Relaxed structures: Fm-3m Cu(100) on P-421c Pd4Se(001)

9 cells of Cu(100) on 2 of Pd4Se(001), with [01-1] along [110]; the film is strained by −1.8% and −1.8% in the plane and +2.3% along its normal. The learned potential PET-MAD placed the film on the substrate, for up to three pairs of terminations. DFT then relaxed up to 6 Å on each side of the interface, with the rest of the substrate held and the rest of the film rigid, and the same atoms of each slab alone.

The interface (Cu63Pd40Se10), relaxed in r2SCAN+rVV10:
113
Lattice="5.255 5.255 0 -5.255 5.255 0 0 0 40.32" pbc="T T F"
Se -2.629 2.629 7.31
Se 2.626 2.629 7.31
Pd -3.765 4.529 8.332
Pd 1.49 4.529 8.332
Pd -1.479 5.993 8.331
Pd 3.776 5.993 8.331
Pd 1.197 1.897 9.17
Pd -1.19 3.366 9.166
Pd 1.197 7.152 9.17
Pd -1.19 8.622 9.166
Se 0 0.002 10.166
Se 0 5.257 10.166
Pd -1.959 6.507 11.049
Pd 3.296 6.507 11.049
Pd -3.296 4.01 11.051
Pd 1.959 4.01 11.051
Pd 0.676 1.411 12.094
Pd -0.677 3.844 12.097
Pd 0.676 6.666 12.094
Pd -0.677 9.099 12.097
Se -2.628 2.627 12.977
Se 2.627 2.628 12.977
Pd -3.845 4.581 13.857
Pd 1.41 4.581 13.857
Pd -1.41 5.929 13.857
Pd 3.845 5.929 13.857
Pd 1.218 1.953 14.935
Pd -1.218 3.302 14.935
Pd 1.218 7.208 14.935
Pd -1.218 8.557 14.935
Se -5.252 5.254 15.802
Se 0.003 5.253 15.765
Pd 1.992 4.11 16.658
Pd -1.988 6.392 16.653
Pd -3.308 3.973 16.797
Pd 3.313 6.531 16.794
Pd -0.629 3.857 17.679
Pd 0.637 6.645 17.682
Pd 0.647 1.334 17.786
Pd -0.642 9.169 17.781
Se -2.619 7.875 18.457
Se -2.619 2.622 18.815
Pd 1.516 4.627 19.604
Pd -1.492 5.861 19.604
Pd -4.014 4.468 19.823
Pd 4.024 6.024 19.829
Pd -0.763 3.395 20.313
Pd 0.79 7.09 20.318
Pd 1.421 1.817 20.42
Pd -1.391 8.671 20.419
Cu 0.029 5.239 22.041
Cu 1.761 3.552 22.185
Cu 3.626 5.141 22.246
Cu -3.571 5.342 22.24
Cu -1.705 6.927 22.181
Cu -0.193 1.807 22.288
Cu 0.24 8.68 22.285
Cu -1.915 3.61 22.4
Cu 1.976 6.878 22.39
Cu 1.732 1.801 24.007
Cu -0.009 3.56 24.022
Cu 0.068 6.924 24.018
Cu -1.675 8.68 24.009
Cu -5.227 5.242 24.068
Cu 1.816 5.17 24.062
Cu -1.759 5.317 24.065
Cu -1.71 1.732 24.157
Cu -3.491 3.498 24.155
Cu 0.03 1.76 25.878
Cu -1.724 3.517 25.887
Cu 1.781 3.481 25.863
Cu 0.029 5.242 25.87
Cu 3.545 5.209 25.879
Cu -3.488 5.275 25.879
Cu -1.724 7.002 25.864
Cu 1.78 6.968 25.887
Cu 0.027 8.724 25.877
Cu -1.723 1.739 27.699
Cu -3.475 3.49 27.699
Cu 0.028 3.49 27.699
Cu -5.227 5.242 27.699
Cu -1.723 5.242 27.699
Cu 1.78 5.242 27.699
Cu -3.475 6.994 27.699
Cu 0.028 6.994 27.699
Cu -1.723 8.745 27.699
Cu 0.028 1.74 29.497
Cu -1.723 3.491 29.497
Cu 1.78 3.491 29.497
Cu -3.475 5.243 29.497
Cu 0.028 5.243 29.497
Cu 3.532 5.243 29.497
Cu -1.723 6.995 29.497
Cu 1.78 6.995 29.497
Cu 0.028 8.746 29.497
Cu -1.726 1.738 31.313
Cu -3.477 3.49 31.313
Cu 0.026 3.49 31.313
Cu -5.229 5.241 31.313
Cu -1.726 5.241 31.313
Cu 1.778 5.241 31.313
Cu -3.477 6.993 31.313
Cu 0.026 6.993 31.313
Cu -1.726 8.745 31.313
Cu 0.026 1.737 33.075
Cu -1.726 3.489 33.075
Cu 1.778 3.489 33.075
Cu -3.478 5.241 33.075
Cu 0.026 5.241 33.075
Cu 3.529 5.241 33.075
Cu -1.726 6.992 33.075
Cu 1.777 6.992 33.075
Cu 0.026 8.744 33.075

The strained slab of Fm-3m Cu(100) alone (Cu63), relaxed in r2SCAN+rVV10:
63
Lattice="5.255 5.255 0 -5.255 5.255 0 0 0 24" pbc="T T F"
Cu 0.035 1.738 6.568
Cu -1.716 3.489 6.568
Cu 1.787 3.489 6.568
Cu -3.468 5.241 6.568
Cu 0.035 5.241 6.568
Cu 3.539 5.241 6.568
Cu -1.716 6.993 6.568
Cu 1.787 6.993 6.568
Cu 0.035 8.744 6.568
Cu -1.716 1.738 8.341
Cu -3.468 3.489 8.341
Cu 0.036 3.489 8.341
Cu -5.219 5.241 8.341
Cu -1.716 5.241 8.341
Cu 1.787 5.241 8.341
Cu -3.468 6.993 8.341
Cu 0.036 6.993 8.341
Cu -1.716 8.744 8.341
Cu 0.036 1.738 10.165
Cu -1.716 3.489 10.165
Cu 1.787 3.489 10.165
Cu -3.468 5.241 10.165
Cu 0.036 5.241 10.165
Cu 3.539 5.241 10.165
Cu -1.716 6.993 10.165
Cu 1.787 6.993 10.165
Cu 0.036 8.744 10.165
Cu -1.716 1.738 11.999
Cu -3.467 3.489 11.999
Cu 0.036 3.489 11.999
Cu -5.219 5.241 11.999
Cu -1.716 5.241 11.999
Cu 1.788 5.241 11.999
Cu -3.467 6.993 11.999
Cu 0.036 6.993 11.999
Cu -1.716 8.744 11.999
Cu 0.036 1.739 13.797
Cu -1.716 3.49 13.797
Cu 1.788 3.49 13.797
Cu -3.467 5.242 13.797
Cu 0.036 5.242 13.797
Cu 3.539 5.242 13.797
Cu -1.716 6.994 13.797
Cu 1.788 6.994 13.797
Cu 0.036 8.746 13.797
Cu -1.718 1.737 15.613
Cu -3.47 3.489 15.613
Cu 0.034 3.489 15.613
Cu -5.221 5.24 15.613
Cu -1.718 5.24 15.613
Cu 1.785 5.24 15.613
Cu -3.47 6.992 15.613
Cu 0.034 6.992 15.613
Cu -1.718 8.744 15.613
Cu 0.033 1.736 17.375
Cu -1.718 3.488 17.375
Cu 1.785 3.488 17.375
Cu -3.47 5.24 17.375
Cu 0.033 5.24 17.375
Cu 3.537 5.24 17.375
Cu -1.718 6.991 17.375
Cu 1.785 6.991 17.375
Cu 0.033 8.743 17.375

The interface (Cu63Pd40Se10), relaxed in r2SCAN+rVV10:
113
Lattice="5.255 5.255 0 -5.255 5.255 0 0 0 38.4" pbc="T T F"
Pd 1.288 2.043 6.545
Pd 1.288 7.298 6.545
Pd -1.264 3.22 6.558
Pd -1.264 8.475 6.558
Se 0.007 0.009 6.87
Se 0.007 5.264 6.87
Pd -3.423 4.169 8.061
Pd 1.832 4.169 8.061
Pd -1.829 6.341 8.058
Pd 3.426 6.341 8.058
Pd 0.707 1.38 9.129
Pd -0.705 3.876 9.14
Pd 0.707 6.635 9.129
Pd -0.705 9.131 9.14
Se -2.627 7.881 9.93
Se 2.628 7.881 9.93
Pd -3.833 4.564 10.891
Pd 1.421 4.564 10.891
Pd -1.413 5.952 10.889
Pd 3.842 5.952 10.889
Pd 1.218 1.953 11.929
Pd -1.218 3.302 11.929
Pd 1.218 7.208 11.929
Pd -1.218 8.557 11.929
Se 0 0 12.809
Se 0 5.255 12.809
Pd -3.302 4.037 13.689
Pd 1.953 4.037 13.689
Pd -1.953 6.473 13.689
Pd 3.302 6.473 13.689
Pd -0.711 3.83 14.704
Pd 0.68 6.692 14.72
Pd 0.668 1.396 14.764
Pd -0.685 9.096 14.762
Se 2.593 2.659 15.689
Se 2.652 7.835 15.71
Pd 1.319 4.556 16.439
Pd -3.827 4.564 16.534
Pd 3.809 5.867 16.541
Pd -1.41 6.027 16.485
Pd 0.941 1.988 17.534
Pd -1.169 3.605 17.484
Pd 1.169 7.027 17.554
Pd -1.095 8.568 17.613
Se -5.013 5.068 18.656
Se -0.174 5.424 18.837
Pd 2.161 4.497 19.041
Pd -2.368 6.533 19.137
Pd -1.421 1.511 19.178
Pd -3.155 3.557 19.284
Cu 0.519 1.487 20.951
Cu 3.93 4.945 21.029
Cu 2.118 6.724 21.011
Cu 2.385 3.037 21.067
Cu -1.289 3.216 21.068
Cu 0.584 4.795 21.098
Cu -2.932 5.08 21.215
Cu -1.024 6.677 21.201
Cu 0.485 8.548 21.155
Cu -1.279 1.45 22.82
Cu 0.528 3.125 22.866
Cu -2.993 3.229 22.883
Cu -1.165 4.916 22.924
Cu 2.276 4.909 22.866
Cu -4.764 5.03 22.875
Cu -2.945 6.716 22.937
Cu 0.586 6.691 22.944
Cu -1.194 8.474 22.914
Cu 0.518 1.45 24.714
Cu -1.225 3.181 24.699
Cu 2.291 3.192 24.713
Cu 0.55 4.919 24.717
Cu -2.967 4.955 24.7
Cu 4.027 4.963 24.703
Cu -1.193 6.699 24.713
Cu 2.291 6.699 24.704
Cu 0.541 8.474 24.715
Cu -1.215 1.445 26.535
Cu -2.966 3.196 26.535
Cu 0.537 3.196 26.535
Cu -4.718 4.948 26.535
Cu -1.215 4.948 26.535
Cu 2.289 4.948 26.535
Cu -2.966 6.7 26.535
Cu 0.537 6.7 26.535
Cu -1.215 8.451 26.535
Cu 0.537 1.446 28.333
Cu -1.215 3.197 28.333
Cu 2.289 3.197 28.333
Cu -2.966 4.949 28.333
Cu 0.537 4.949 28.333
Cu 4.04 4.949 28.333
Cu -1.215 6.701 28.333
Cu 2.289 6.701 28.333
Cu 0.537 8.452 28.333
Cu -1.217 1.444 30.149
Cu -2.969 3.196 30.149
Cu 0.535 3.196 30.149
Cu -4.72 4.947 30.149
Cu -1.217 4.947 30.149
Cu 2.286 4.947 30.149
Cu -2.969 6.699 30.149
Cu 0.535 6.699 30.149
Cu -1.217 8.451 30.149
Cu 0.534 1.443 31.911
Cu -1.217 3.195 31.911
Cu 2.286 3.195 31.911
Cu -2.969 4.947 31.911
Cu 0.534 4.947 31.911
Cu 4.038 4.947 31.911
Cu -1.217 6.698 31.911
Cu 2.286 6.698 31.911
Cu 0.534 8.45 31.911

The interface (Cu63Pd40Se10), relaxed in r2SCAN+rVV10:
113
Lattice="5.255 5.255 0 -5.255 5.255 0 0 0 38.4" pbc="T T F"
Pd -3.712 4.438 6.576
Pd 1.543 4.438 6.576
Pd -1.545 6.067 6.58
Pd 3.71 6.067 6.58
Pd 1.262 1.92 7.411
Pd -1.266 3.332 7.41
Pd 1.262 7.175 7.411
Pd -1.266 8.587 7.41
Se -0.001 5.252 8.236
Se -0.001 10.507 8.236
Pd -3.305 4.004 9.235
Pd 1.95 4.004 9.235
Pd -1.95 6.51 9.235
Pd 3.305 6.51 9.235
Pd 0.676 1.39 10.264
Pd -0.677 3.865 10.267
Pd 0.676 6.645 10.264
Pd -0.677 9.12 10.267
Se -2.628 7.881 11.162
Se 2.627 7.881 11.162
Pd -3.845 4.581 12.02
Pd 1.41 4.581 12.02
Pd -1.41 5.929 12.02
Pd 3.845 5.929 12.02
Pd 1.218 1.953 13.098
Pd -1.218 3.302 13.098
Pd 1.218 7.208 13.098
Pd -1.218 8.557 13.098
Se 0 0 13.978
Se 0 5.255 13.978
Pd 1.962 3.957 14.709
Pd -3.301 4.125 14.755
Pd 3.267 6.44 14.86
Pd -1.91 6.528 14.893
Pd 0.633 1.604 15.893
Pd 0.569 7.072 15.896
Pd -0.562 4.097 16.099
Pd -0.627 9.558 16.387
Se -2.569 2.777 16.624
Se -2.535 7.897 16.834
Pd 1.815 4.988 17.112
Pd -2.818 5.185 17.364
Pd -1.196 1.438 18.061
Pd -0.811 6.884 18.38
Se -4.828 5.062 18.842
Pd 1.817 8.251 18.944
Pd 1.499 2.095 18.994
Pd -0.607 4 18.987
Pd 3.407 4.058 19.152
Se 1.177 5.784 19.277
Cu -0.346 2.179 20.925
Cu 1.41 3.901 20.985
Cu -3.76 5.683 21.023
Cu -2.041 7.449 20.969
Cu -2.148 3.825 21.054
Cu -0.488 5.628 21.062
Cu 3.199 5.712 21.071
Cu -0.243 9.152 21.097
Cu 1.365 7.346 21.232
Cu -0.306 0.434 22.831
Cu 1.425 2.179 22.805
Cu -0.36 3.879 22.826
Cu 3.177 3.926 22.815
Cu -2.073 2.125 22.879
Cu -3.836 3.912 22.89
Cu 1.383 5.6 22.893
Cu -2.118 5.659 22.862
Cu -0.385 7.392 22.892
Cu -0.334 2.153 24.671
Cu -2.096 3.895 24.676
Cu 1.407 3.89 24.661
Cu -0.363 5.638 24.683
Cu 3.169 5.647 24.675
Cu -3.847 5.667 24.679
Cu -2.106 7.417 24.674
Cu 1.402 7.393 24.67
Cu -0.345 9.165 24.664
Cu -0.346 0.397 26.5
Cu -2.098 2.149 26.5
Cu 1.405 2.149 26.5
Cu -3.85 3.9 26.5
Cu -0.346 3.9 26.5
Cu 3.157 3.9 26.5
Cu -2.098 5.652 26.5
Cu 1.405 5.652 26.5
Cu -0.346 7.404 26.5
Cu -0.346 2.15 28.299
Cu -2.098 3.901 28.299
Cu 1.405 3.901 28.299
Cu -3.85 5.653 28.299
Cu -0.346 5.653 28.299
Cu 3.157 5.653 28.299
Cu -2.098 7.405 28.299
Cu 1.405 7.405 28.299
Cu -0.346 9.156 28.299
Cu -0.349 0.396 30.114
Cu -2.1 2.148 30.114
Cu 1.403 2.148 30.114
Cu -3.852 3.9 30.114
Cu -0.349 3.9 30.114
Cu 3.155 3.9 30.114
Cu -2.1 5.651 30.114
Cu 1.403 5.651 30.114
Cu -0.349 7.403 30.114
Cu -0.349 2.147 31.877
Cu -2.1 3.899 31.877
Cu 1.403 3.899 31.877
Cu -3.852 5.651 31.877
Cu -0.349 5.651 31.877
Cu 3.155 5.651 31.877
Cu -2.1 7.402 31.877
Cu 1.403 7.402 31.877
Cu -0.349 9.154 31.877
